Relaxed point defects in Zr3SbTi6O20 (P1)

Each is one defect in a periodic cell, named by the atoms that it adds and removes. Nearby atoms may have rearranged, and its site needn't be the most stable one. Unless it was free, the lattice is the bulk crystal's, which may come from another functional.

One Ti vacancy (O160Sb8Ti47Zr24), relaxed in r2SCAN:
239
Lattice="0.0138 10.8211 0.0052 -0.3377 16.2263 -10.0755 -23.8628 -0.0308 -0.0212" pbc="T T T"
Zr -24.18 17.433 -10.067
Ti -14.666 22.594 -10.077
Zr -24.174 22.849 -10.073
Zr -7.368 20.192 -9.879
Zr -7.367 25.589 -9.868
Ti -2.708 19.93 -9.674
Ti -2.701 25.334 -9.673
O -20.535 15.546 -9.606
Ti -5.006 17.215 -9.62
O -20.816 18.226 -9.64
O -20.605 20.933 -9.576
Ti -5.004 22.633 -9.606
O -20.805 23.632 -9.635
O -15.898 23.817 -9.577
O -16.128 18.447 -9.502
O -11.047 18.476 -9.353
O -11.1 23.883 -9.328
O -15.75 15.594 -9.22
O -11.009 15.793 -9.171
O -10.962 21.205 -9.16
O -1.454 15.71 -9.094
O -15.624 21.115 -9.072
O -1.444 21.123 -9.086
O -18.36 21.927 -9.146
O -6.242 18.464 -8.984
O -22.955 19.311 -8.952
O -6.247 23.87 -8.97
O -22.932 24.718 -8.958
O -18.308 16.724 -8.914
O -18.19 14.071 -8.676
O -1.599 18.482 -8.718
O -1.576 23.902 -8.701
O -8.7 16.684 -8.626
O -18.248 19.455 -8.621
O -8.675 22.104 -8.637
O -13.273 14.208 -8.484
O -6.173 15.863 -8.501
O -23.019 16.709 -8.489
O -6.151 21.266 -8.503
O -23.011 22.118 -8.491
O -13.644 22.302 -8.463
O -13.165 19.668 -8.42
O -8.548 14.067 -8.251
O -13.623 16.83 -8.335
O -8.51 19.483 -8.255
O -3.694 14.228 -7.986
Ti -19.469 15.249 -7.974
O -3.982 16.934 -7.965
O -3.682 19.64 -7.977
Ti -19.431 20.726 -7.964
O -3.966 22.345 -7.962
Sb -16.998 17.928 -7.902
Ti -21.744 17.951 -7.923
Ti -21.715 23.347 -7.948
Sb -17.003 12.575 -7.801
Ti -14.671 15.411 -7.845
Zr -12.153 17.836 -7.683
Zr -12.15 12.451 -7.603
Ti -9.733 15.293 -7.564
Ti -14.548 20.684 -7.613
Zr -24.09 14.972 -7.539
Zr -24.07 20.402 -7.526
Ti -9.693 20.701 -7.546
Zr -7.299 17.71 -7.362
Zr -7.327 12.292 -7.337
Ti -2.63 12.547 -7.164
Ti -2.634 17.963 -7.169
O -20.39 11.536 -7.1
O -20.748 14.193 -7.128
Ti -4.929 15.261 -7.095
O -20.459 16.895 -7.129
O -20.723 19.621 -7.106
Ti -4.92 20.676 -7.09
O -15.813 19.405 -7.024
O -15.858 14.077 -6.876
O -10.651 11.503 -6.662
O -11.051 14.216 -6.699
O -15.807 16.701 -6.733
O -10.676 16.879 -6.658
O -10.964 19.62 -6.679
O -1.367 11.348 -6.569
O -1.374 16.758 -6.577
O -22.874 13.109 -6.454
O -6.173 14.023 -6.471
O -18.408 15.649 -6.476
O -6.16 19.434 -6.464
O -18.343 10.296 -6.399
O -15.592 11.028 -6.437
O -22.849 18.534 -6.425
O -18.045 18.3 -6.255
O -1.506 13.984 -6.189
O -1.484 19.386 -6.184
O -8.55 10.386 -6.121
O -8.581 15.767 -6.109
O -22.903 10.32 -5.972
O -13.218 10.329 -6.005
O -6.067 11.226 -5.992
O -18.19 13.047 -5.992
O -22.94 15.719 -5.974
O -6.077 16.633 -5.987
O -13.211 12.983 -5.868
O -13.359 15.699 -5.906
O -13.176 18.406 -5.891
O -8.426 13.023 -5.71
O -8.416 18.425 -5.728
O -3.602 12.843 -5.469
Ti -19.354 17.135 -5.503
O -3.593 18.253 -5.463
Ti -21.605 9.089 -5.409
Zr -16.814 9.345 -5.352
O -3.895 10.135 -5.443
Ti -19.33 11.768 -5.44
Ti -21.652 14.475 -5.406
O -3.901 15.544 -5.443
Zr -17.008 14.757 -5.292
Ti -14.489 11.707 -5.06
Ti -14.486 17.171 -5.135
Ti -9.661 17.233 -5.094
Sb -12.067 9.062 -5.042
Ti -9.692 11.853 -5.044
Zr -23.996 12.036 -5.024
Sb -12.107 14.479 -5.028
Zr -24.012 17.441 -5.041
Zr -7.226 9.37 -4.821
Zr -7.213 14.783 -4.822
O -20.607 7.415 -4.616
O -15.741 7.574 -4.61
Ti -2.537 9.111 -4.643
Ti -4.823 11.803 -4.583
O -20.659 12.805 -4.585
Ti -2.541 14.52 -4.641
O -20.411 15.526 -4.591
Ti -4.825 17.216 -4.581
O -20.324 10.132 -4.534
O -15.819 12.872 -4.389
O -10.975 7.53 -4.236
O -15.365 10.153 -4.176
O -10.735 10.243 -4.165
O -10.997 12.953 -4.22
O -15.509 15.662 -4.158
O -1.275 10.307 -4.057
O -10.801 15.686 -4.134
O -1.282 15.721 -4.054
O -18.199 16.534 -4.125
O -6.078 7.647 -3.953
O -6.063 13.06 -3.955
O -22.745 8.503 -3.916
O -22.794 13.89 -3.923
O -18.095 11.308 -3.833
O -1.405 7.684 -3.666
O -17.976 8.664 -3.669
O -1.421 13.084 -3.672
O -8.497 11.25 -3.607
O -17.993 14.023 -3.562
O -8.482 16.655 -3.635
O -22.852 5.893 -3.468
O -13.589 6.09 -3.462
O -5.991 10.454 -3.462
O -13.49 11.477 -3.466
O -5.981 15.87 -3.456
O -13.077 8.776 -3.392
O -22.845 11.291 -3.447
O -13.108 14.196 -3.356
O -8.352 8.633 -3.203
O -8.331 14.046 -3.205
O -3.806 6.124 -2.935
Ti -21.568 7.118 -2.918
O -3.506 8.825 -2.945
Ti -19.272 9.854 -2.899
O -3.803 11.529 -2.929
Ti -21.565 12.535 -2.887
O -3.507 14.235 -2.946
Ti -19.284 15.287 -2.911
Sb -16.872 7.092 -2.836
Sb -16.877 12.516 -2.756
Ti -14.501 4.47 -2.629
Zr -23.933 4.16 -2.505
Ti -9.538 4.468 -2.548
Zr -12.069 6.974 -2.467
Zr -23.909 9.568 -2.505
Ti -9.557 9.869 -2.536
Ti -14.418 9.985 -2.498
Zr -7.129 6.877 -2.336
Zr -7.109 12.292 -2.341
Zr -12.131 12.405 -2.321
O -20.587 3.377 -2.093
Ti -4.745 4.453 -2.053
O -20.245 6.085 -2.127
Ti -2.462 7.149 -2.124
O -20.543 8.779 -2.079
Ti -4.743 9.856 -2.052
O -20.269 11.498 -2.052
Ti -2.453 12.554 -2.122
O -15.745 3.171 -1.974
O -15.582 8.623 -1.917
O -15.807 11.173 -1.823
O -10.783 3.416 -1.682
O -10.431 6.112 -1.661
O -10.838 8.796 -1.668
O -10.446 11.493 -1.646
O -18.195 4.85 -1.452
O -1.204 5.94 -1.538
O -1.194 11.348 -1.534
O -22.715 2.291 -1.403
O -5.975 3.203 -1.44
O -22.674 7.7 -1.405
O -5.972 8.607 -1.434
O -15.413 5.554 -1.341
O -18.28 10.246 -1.332
O -17.983 2.096 -1.158
O -1.344 3.167 -1.155
O -8.379 4.98 -1.071
O -17.984 7.606 -1.057
O -1.315 8.565 -1.14
O -13.004 10.447 -1.143
O -8.389 10.364 -1.053
O -12.946 5.14 -1.05
O -5.894 5.817 -0.95
O -5.89 11.22 -0.951
O -22.768 4.908 -0.947
O -22.742 10.299 -0.931
O -13.018 2.44 -0.818
O -13.06 7.702 -0.817
O -8.199 2.203 -0.694
O -8.203 7.624 -0.682
Ti -19.218 0.926 -0.408
O -3.44 2.022 -0.431
Ti -21.483 3.674 -0.366
O -3.722 4.729 -0.402
Ti -19.138 6.33 -0.445
O -3.429 7.434 -0.427
Ti -21.456 9.059 -0.363
O -3.716 10.136 -0.401
Zr -16.732 9.348 -0.334
Zr -16.699 3.923 -0.195
Ti -9.452 1.032 -0.073
Sb -11.872 3.792 -0.057
Ti -9.461 6.463 -0.055
Sb -11.936 9.212 -0.056
